Relaxed structures: Pm-3m VIr3(110) on Fm-3m CoSi2(110)

3 cells of VIr3(110) on 3 of CoSi2(110), with [1-11] along [1-1-2]; the film is strained by −1.2% and −1.2% in the plane and +0.7% along its normal. The learned potential PET-MAD placed the film on the substrate, for up to three pairs of terminations. DFT then relaxed up to 6 Å on each side of the interface, with the rest of the substrate held and the rest of the film rigid, and the same atoms of each slab alone.

The interface (21 Co, 45 Ir, 42 Si and 15 V atoms), relaxed in r2SCAN+rVV10:
123
Lattice="3.7533 5.3079 0 -7.5065 5.3079 0 0 0 38.4" pbc="T T F"
Co -0.004 0.003 6.63
Co -3.758 5.311 6.63
Co -0.005 5.311 6.63
Si -5.633 4.032 6.694
Si -1.88 4.032 6.694
Si 1.873 4.032 6.694
Si -5.633 6.587 6.699
Si -1.879 6.587 6.699
Si 1.874 6.587 6.699
Si 0 1.322 8.473
Co -1.877 2.657 8.5
Co 1.876 2.657 8.5
Si -3.753 3.993 8.474
Si 0 3.993 8.474
Si -3.753 6.63 8.473
Si 0 6.63 8.473
Co -1.877 7.964 8.5
Si -3.753 9.3 8.474
Co -0.002 0.001 10.341
Co -3.755 5.309 10.341
Co -0.002 5.309 10.341
Si -1.877 1.327 10.374
Si -5.63 3.986 10.375
Si -1.877 3.987 10.375
Si 1.876 3.987 10.375
Si -5.63 6.635 10.374
Si -1.877 6.635 10.374
Si 0 1.327 12.225
Co -1.877 2.654 12.225
Co 1.877 2.654 12.225
Si -3.753 3.981 12.225
Si 0 3.981 12.225
Si -3.753 6.635 12.225
Si 0 6.635 12.225
Co -1.877 7.962 12.225
Si -3.753 9.289 12.225
Si -1.887 1.335 14.116
Si -5.622 3.984 14.094
Si -1.873 3.959 14.134
Si 1.891 3.972 14.121
Co -7.496 5.313 14.091
Co -3.75 5.307 14.116
Co 0 5.302 14.09
Si -1.875 6.629 14.1
Si -5.623 6.656 14.132
Si 0.006 1.326 15.936
Co -1.877 7.962 15.949
Si -3.764 3.986 15.989
Si 0.01 3.995 15.953
Si -3.741 6.615 15.995
Si -0.005 6.65 15.963
Si -3.738 9.268 15.955
Co -1.845 2.625 16.058
Co 1.865 2.678 16.071
Si -1.858 4.119 17.77
Co 0.101 5.3 17.775
Co 3.596 5.332 17.758
Si -5.684 6.464 17.77
Si -1.857 6.626 17.817
Si -1.919 9.268 17.832
Co -3.76 5.298 17.866
Si -2.151 1.715 18.16
Si 2.285 3.534 18.182
Ir -3.133 3.449 19.717
Ir 1.844 5.264 19.716
Ir -4.437 7.104 19.731
Ir -1.907 7.933 19.796
Ir 0.527 0.918 19.882
Ir -0.646 4.354 19.88
V -2.509 5.684 20.992
V -3.738 9.259 21.023
V -1.264 2.216 21.08
Ir -5.026 4.863 21.128
Ir 1.236 3.077 21.197
Ir -0.029 6.596 21.161
Ir -3.146 3.524 22.471
Ir -0.628 4.398 22.532
Ir 1.871 5.298 22.472
Ir -6.876 6.176 22.53
Ir -4.381 7.066 22.473
Ir -1.889 7.946 22.492
V -5.009 4.851 23.732
V -0.005 6.62 23.743
Ir -1.271 2.19 23.842
V 1.255 3.078 23.765
Ir -2.516 5.732 23.832
Ir -3.765 9.272 23.831
Ir -3.137 3.52 25.175
Ir -0.635 4.405 25.174
Ir 1.868 5.289 25.175
Ir -6.891 6.174 25.174
Ir -4.388 7.058 25.175
Ir -1.886 7.944 25.174
V -1.261 2.193 26.527
Ir 1.24 3.078 26.527
Ir -5.016 4.848 26.527
V -2.512 5.731 26.527
Ir -0.011 6.617 26.527
V -3.763 9.27 26.527
Ir -3.136 3.52 27.877
Ir -0.635 4.405 27.878
Ir 1.869 5.29 27.877
Ir -6.891 6.174 27.878
Ir -4.387 7.059 27.877
Ir -1.886 7.943 27.878
Ir -1.262 2.194 29.237
V 1.243 3.077 29.223
V -5.013 4.846 29.223
Ir -2.513 5.733 29.237
V -0.008 6.615 29.223
Ir -3.764 9.271 29.237
Ir -3.132 3.521 30.647
Ir -0.636 4.404 30.647
Ir 1.872 5.291 30.647
Ir -6.891 6.173 30.647
Ir -4.383 7.06 30.647
Ir -1.887 7.943 30.647
V -1.258 2.191 31.72
V -2.509 5.729 31.72
V -3.76 9.268 31.72
Ir 1.242 3.08 31.825
Ir -5.014 4.849 31.825
Ir -0.009 6.618 31.825

The strained slab of Pm-3m VIr3(110) alone (45 Ir and 15 V atoms), relaxed in r2SCAN+rVV10:
60
Lattice="3.7533 5.3079 0 -7.5065 5.3079 0 0 0 25.6" pbc="T T F"
Ir 0.573 0.847 6.824
Ir -3.083 3.523 6.824
Ir -0.678 4.386 6.824
Ir 1.921 5.293 6.824
Ir -4.334 7.062 6.824
Ir -1.929 7.924 6.824
V -1.255 2.185 7.999
V -2.506 5.724 7.999
V -3.757 9.262 7.999
Ir 1.247 3.07 8.081
Ir -5.008 4.84 8.081
Ir -0.004 6.609 8.081
Ir -3.137 3.512 9.449
Ir -0.624 4.397 9.449
Ir 1.867 5.282 9.449
Ir -6.88 6.167 9.449
Ir -4.388 7.051 9.449
Ir -1.875 7.936 9.449
V 1.247 3.07 10.745
V -5.008 4.84 10.745
V -0.004 6.609 10.745
Ir -1.255 2.186 10.808
Ir -2.507 5.724 10.808
Ir -3.758 9.263 10.808
Ir -3.131 3.512 12.124
Ir -0.629 4.398 12.123
Ir 1.873 5.282 12.124
Ir -6.885 6.167 12.123
Ir -4.382 7.051 12.124
Ir -1.881 7.936 12.123
V -1.256 2.185 13.476
Ir 1.245 3.071 13.477
Ir -5.01 4.84 13.477
V -2.507 5.724 13.476
Ir -0.006 6.61 13.477
V -3.758 9.262 13.476
Ir -3.13 3.513 14.826
Ir -0.63 4.397 14.828
Ir 1.874 5.282 14.826
Ir -6.885 6.167 14.828
Ir -4.381 7.052 14.826
Ir -1.881 7.936 14.828
Ir -1.257 2.187 16.186
V 1.248 3.069 16.172
V -5.007 4.839 16.172
Ir -2.508 5.725 16.186
V -0.003 6.608 16.172
Ir -3.759 9.264 16.186
Ir -3.126 3.514 17.596
Ir -0.63 4.397 17.596
Ir 1.878 5.283 17.596
Ir -6.886 6.166 17.596
Ir -4.377 7.053 17.596
Ir -1.881 7.935 17.596
V -1.253 2.183 18.669
V -2.504 5.722 18.669
V -3.755 9.261 18.669
Ir 1.247 3.072 18.774
Ir -5.008 4.841 18.774
Ir -0.004 6.611 18.774

The interface (21 Co, 45 Ir, 42 Si and 15 V atoms), relaxed in r2SCAN+rVV10:
123
Lattice="3.7533 5.3079 0 -7.5065 5.3079 0 0 0 38.4" pbc="T T F"
Co -0.004 0.003 6.637
Co -3.758 5.311 6.637
Co -0.005 5.311 6.637
Si -5.633 4.032 6.7
Si -1.88 4.032 6.7
Si 1.873 4.032 6.7
Si -5.633 6.587 6.706
Si -1.879 6.587 6.706
Si 1.874 6.587 6.706
Si 0 1.322 8.48
Co -1.877 2.657 8.506
Co 1.876 2.657 8.506
Si -3.753 3.993 8.48
Si 0 3.993 8.48
Si -3.753 6.63 8.48
Si 0 6.63 8.48
Co -1.877 7.964 8.506
Si -3.753 9.3 8.48
Co -0.002 0.001 10.347
Co -3.755 5.309 10.347
Co -0.002 5.309 10.347
Si -1.877 1.327 10.38
Si -5.63 3.986 10.382
Si -1.877 3.987 10.382
Si 1.876 3.987 10.382
Si -5.63 6.635 10.38
Si -1.877 6.635 10.38
Si 0 1.327 12.231
Co -1.877 2.654 12.231
Co 1.877 2.654 12.231
Si -3.753 3.981 12.231
Si 0 3.981 12.231
Si -3.753 6.635 12.231
Si 0 6.635 12.231
Co -1.877 7.962 12.231
Si -3.753 9.289 12.231
Si -5.619 3.977 14.124
Si -1.876 3.997 14.084
Si 1.878 3.953 14.134
Co -3.747 5.318 14.11
Co 0.001 5.309 14.114
Si -5.642 6.633 14.121
Si 1.878 6.62 14.084
Si -1.881 6.659 14.135
Co -3.761 10.601 14.107
Co -1.871 2.656 15.912
Si -0.009 1.323 15.973
Si -3.743 3.972 15.975
Si -0.009 3.993 15.974
Si -3.764 6.619 15.998
Si 0.014 6.627 15.974
Co -5.62 7.917 16.046
Co -1.893 7.995 16.05
Si -3.75 9.29 15.986
Si 1.872 4.097 17.718
Si -1.886 6.496 17.718
Si -1.873 1.347 17.77
Si -1.846 3.949 17.792
Co -3.776 5.308 17.87
Co 0.009 5.318 17.876
Co -3.738 10.586 17.859
Si -5.968 7.021 18.167
Si -1.549 8.88 18.174
Ir 0.612 3.491 19.685
Ir -5.655 5.296 19.707
Ir -0.681 7.102 19.701
V -1.92 2.633 19.882
V 3.116 4.429 19.964
V -3.171 6.161 19.963
Ir -0.027 1.318 21.121
Ir -3.795 3.965 21.129
Ir -1.26 4.859 21.119
Ir 1.19 5.726 21.116
Ir -5.045 7.511 21.126
Ir -2.533 8.393 21.128
Ir -1.909 2.639 22.504
V 0.595 3.527 22.475
Ir 3.088 4.407 22.518
V -5.664 5.295 22.46
Ir -3.157 6.184 22.517
V -0.66 7.061 22.479
Ir -0.029 1.314 23.823
Ir -3.791 3.968 23.824
Ir -1.278 4.853 23.82
Ir 1.211 5.735 23.82
Ir -5.043 7.503 23.831
Ir -2.531 8.396 23.831
V -1.91 2.64 25.186
Ir 0.591 3.526 25.187
V 3.095 4.41 25.186
Ir -5.664 5.295 25.187
V -3.161 6.179 25.186
Ir -0.66 7.064 25.187
Ir -0.032 1.313 26.54
Ir -3.786 3.968 26.539
Ir -1.283 4.852 26.54
Ir 1.219 5.737 26.539
Ir -5.037 7.507 26.539
Ir -2.534 8.39 26.54
Ir -1.91 2.641 27.866
V 0.594 3.523 27.92
Ir 3.095 4.41 27.866
V -5.662 5.292 27.92
Ir -3.161 6.179 27.866
V -0.657 7.062 27.92
Ir -0.029 1.314 29.216
Ir -3.786 3.966 29.216
Ir -1.28 4.852 29.216
Ir 1.218 5.735 29.216
Ir -5.037 7.504 29.216
Ir -2.531 8.391 29.216
Ir 0.595 3.525 30.554
Ir -5.66 5.295 30.554
Ir -0.656 7.064 30.554
V -1.907 2.64 30.698
V 3.097 4.409 30.698
V -3.158 6.179 30.698
Ir -0.067 1.298 31.838
Ir -3.742 3.98 31.836
Ir -1.318 4.837 31.838
Ir 1.262 5.75 31.836
Ir -4.993 7.519 31.836
Ir -2.569 8.376 31.838

The strained slab of Pm-3m VIr3(110) alone (45 Ir and 15 V atoms), relaxed in r2SCAN+rVV10:
60
Lattice="3.7533 5.3079 0 -7.5065 5.3079 0 0 0 25.6" pbc="T T F"
Ir 0.588 3.522 6.811
Ir -5.668 5.292 6.811
Ir -0.663 7.061 6.811
V -1.915 2.638 6.931
V 3.09 4.407 6.931
V -3.166 6.176 6.931
Ir -0.041 1.307 7.965
Ir -3.788 3.968 7.965
Ir -1.292 4.846 7.965
Ir 1.216 5.738 7.965
Ir -5.039 7.507 7.965
Ir -2.543 8.384 7.965
Ir -1.915 2.638 9.393
V 0.588 3.522 9.44
Ir 3.09 4.407 9.393
V -5.668 5.292 9.44
Ir -3.166 6.176 9.393
V -0.663 7.061 9.44
Ir -0.037 1.311 10.763
Ir -3.793 3.965 10.763
Ir -1.288 4.85 10.763
Ir 1.212 5.734 10.763
Ir -5.044 7.503 10.763
Ir -2.539 8.388 10.763
V -1.914 2.637 12.124
Ir 0.587 3.523 12.124
V 3.09 4.406 12.124
Ir -5.669 5.292 12.124
V -3.165 6.176 12.124
Ir -0.664 7.061 12.124
Ir -0.036 1.31 13.478
Ir -3.79 3.965 13.476
Ir -1.287 4.849 13.478
Ir 1.214 5.734 13.476
Ir -5.041 7.503 13.476
Ir -2.539 8.387 13.478
Ir -1.914 2.638 14.803
Ir 3.09 4.407 14.803
Ir -3.165 6.176 14.803
V 0.589 3.52 14.858
V -5.666 5.289 14.858
V -0.662 7.059 14.858
Ir -0.034 1.311 16.154
Ir -3.791 3.962 16.153
Ir -1.285 4.849 16.154
Ir 1.214 5.732 16.153
Ir -5.042 7.501 16.153
Ir -2.536 8.388 16.154
Ir 0.591 3.522 17.491
Ir -5.665 5.292 17.491
Ir -0.66 7.061 17.491
V -1.912 2.637 17.635
V 3.093 4.406 17.635
V -3.163 6.176 17.635
Ir -0.072 1.295 18.776
Ir -3.747 3.977 18.774
Ir -1.323 4.834 18.776
Ir 1.258 5.746 18.774
Ir -4.998 7.516 18.774
Ir -2.574 8.372 18.776
